Relaxed structures: Fm-3m PbS(100) on P-4m2 AlInAs2(001) [zincblende (100)]

2 cells of PbS(100) on 2 of AlInAs2(001), with [010] along [110]; the film is strained by −1.5% and −1.5% in the plane and +0.7% along its normal. The learned potential PET-MAD placed the film on the substrate, for up to three pairs of terminations. DFT then relaxed up to 6 Å on each side of the interface, with the rest of the substrate held and the rest of the film rigid, and the same atoms of each slab alone.

The strained slab of Fm-3m PbS(100) alone (16 Pb and 16 S atoms), relaxed in r2SCAN+rVV10:
32
Lattice="4.1398 4.1398 0 -4.1398 4.1398 0 0 0 34.56" pbc="T T F"
Pb -2.065 4.117 6.829
Pb 2.075 4.117 6.829
S 0.006 2.054 6.897
S 0.006 6.194 6.897
S -2.064 4.122 9.627
S 2.075 4.122 9.627
Pb 0.004 2.053 9.683
Pb 0.003 6.193 9.683
S 0.001 2.053 12.793
Pb -2.069 4.122 12.793
Pb 2.071 4.122 12.793
S 0.001 6.192 12.793
Pb 0.001 2.053 15.785
S -2.069 4.122 15.785
S 2.071 4.122 15.785
Pb 0.001 6.192 15.785
S 0.001 2.053 18.776
Pb -2.069 4.122 18.776
Pb 2.071 4.122 18.776
S 0.001 6.192 18.776
Pb 0.001 2.053 21.768
S -2.069 4.122 21.768
S 2.071 4.122 21.768
Pb 0.001 6.192 21.768
S 0.007 2.052 24.933
Pb -2.066 4.123 24.876
Pb 2.074 4.123 24.876
S 0.007 6.192 24.933
Pb 0.003 2.049 27.732
S -2.066 4.125 27.664
S 2.074 4.125 27.664
Pb 0.003 6.188 27.732
